Relaxed structures: Zn2Cr3AlSe8

One point defect at a time was put into Zn2Cr3AlSe8: Zn-on-Cr antisite; Se vacancy (next to 1 Al, 2 Cr and 1 Zn). The perfect cell has 28 atoms. Its lattice was held, and the atoms relaxed.

Zn2Cr3AlSe8 (R-3m), spin-polarized, relaxed in r2SCAN:
{"group": "R-3m", "cell": {"a": 7.462, "c": 18.256}, "sites": [["Al", "3a", 0, 0, 0], ["Cr", "9d", 0, 0.5, 0.5], ["Se", "6c", 0, 0, 0.2408], ["Se", "18h", 0.0249, 0.5124, 0.7532], ["Zn", "6c", 0, 0, 0.3757]]}

A neutral Zn-on-Cr antisite in Zn2Cr3AlSe8 (R-3m), 28-atom cell, spin-polarized, relaxed in r2SCAN:
{"group": "C2/m", "cell": {"a": 12.925, "b": 7.462, "c": 12.911, "beta": 109.49}, "sites": [["Al", "4i", 0.2498, 0.5, 0.7503], ["Cr", "2d", 0, 0.5, 0.5], ["Cr", "4e", 0.25, 0.25, 0], ["Cr", "4f", 0.25, 0.25, 0.5], ["Se", "4i", 0.1295, 0.5, 0.389], ["Se", "4i", 0.1332, 0, 0.8865], ["Se", "4i", 0.1375, 0.5, 0.8798], ["Se", "4i", 0.1384, 0, 0.3797], ["Se", "8j", 0.1293, 0.2692, 0.6193], ["Se", "8j", 0.1332, 0.2342, 0.1219], ["Zn", "2a", 0, 0, 0], ["Zn", "4i", 0.0645, 0, 0.6873], ["Zn", "4i", 0.0651, 0.5, 0.1869]]}

A neutral Zn-on-Cr antisite in Zn2Cr3AlSe8 (R-3m), 28-atom cell, spin-polarized, relaxed in PBEsol:
{"group": "C2/m", "cell": {"a": 12.794, "b": 7.387, "c": 12.78, "beta": 109.49}, "sites": [["Al", "4i", 0.2496, 0.5, 0.7506], ["Cr", "2d", 0, 0.5, 0.5], ["Cr", "4e", 0.25, 0.25, 0], ["Cr", "4f", 0.25, 0.25, 0.5], ["Se", "4i", 0.1298, 0.5, 0.3901], ["Se", "4i", 0.1344, 0, 0.8873], ["Se", "4i", 0.1378, 0.5, 0.8816], ["Se", "4i", 0.1391, 0, 0.3812], ["Se", "8j", 0.1287, 0.2696, 0.6177], ["Se", "8j", 0.1335, 0.2345, 0.1207], ["Zn", "2a", 0, 0, 0], ["Zn", "4i", 0.0645, 0, 0.6871], ["Zn", "4i", 0.0655, 0.5, 0.1871]]}

A neutral Se vacancy (next to 1 Al, 2 Cr and 1 Zn) in Zn2Cr3AlSe8 (R-3m), 28-atom cell, spin-polarized, relaxed in r2SCAN:
27
Lattice="3.7311 6.4624 0 3.7311 -6.4624 0 0 -4.3083 -12.1705" pbc="T T T"
Zn 3.737 -6.466 -11.41
Se 3.715 -8.774 -10.591
Se 1.725 -5.304 -10.592
Se 5.725 -5.292 -10.591
Se 3.691 -2.131 -10.456
Cr 1.838 -3.223 -9.143
Cr 5.559 -3.21 -9.142
Cr 3.71 0.02 -9.143
Se 1.848 -1.067 -7.771
Se 3.716 2.163 -7.788
Se 3.716 -4.104 -7.624
Se 5.412 -1.166 -7.624
Zn 3.631 -6.405 -6.777
Al 3.466 -2.001 -6.265
Zn 4.391 1.773 -5.558
Se 2.115 -3.136 -4.522
Se 3.773 -0.264 -4.522
Se 3.746 -6.471 -4.374
Cr 3.708 -4.333 -2.963
Cr 1.871 -1.08 -2.985
Cr 5.607 -1.044 -2.963
Se 3.766 -2.174 -1.692
Se 1.737 1.005 -1.562
Se 3.73 4.455 -1.562
Se 5.674 1.032 -1.48
Zn 3.703 2.17 -0.712
Al 7.436 0.015 -0.006

A neutral Se vacancy (next to 1 Al, 2 Cr and 1 Zn) in Zn2Cr3AlSe8 (R-3m), 28-atom cell, spin-polarized, relaxed in PBEsol:
27
Lattice="3.6934 6.3971 0 3.6934 -6.3971 0 0 -4.2647 -12.0471" pbc="T T T"
Al 7.383 -4.263 -12.04
Zn 3.705 -6.404 -11.281
Se 3.677 -8.69 -10.467
Se 1.714 -5.254 -10.459
Se 5.671 -5.237 -10.467
Se 3.659 -2.113 -10.341
Cr 5.506 -3.179 -9.052
Cr 1.824 -3.187 -9.049
Cr 3.672 0.014 -9.049
Se 1.826 -1.054 -7.706
Se 3.683 2.138 -7.739
Se 3.679 -4.061 -7.576
Se 5.356 -1.155 -7.576
Zn 3.578 -6.33 -6.71
Al 3.447 -1.99 -6.19
Zn 4.374 1.739 -5.527
Se 2.091 -3.1 -4.44
Se 3.73 -0.261 -4.44
Se 3.69 -6.395 -4.304
Cr 1.847 -1.066 -2.961
Cr 3.654 -4.283 -2.919
Cr 5.537 -1.023 -2.919
Se 3.724 -2.15 -1.682
Se 1.713 0.998 -1.571
Se 3.686 4.414 -1.571
Se 5.628 1.015 -1.499
Zn 3.652 2.156 -0.704
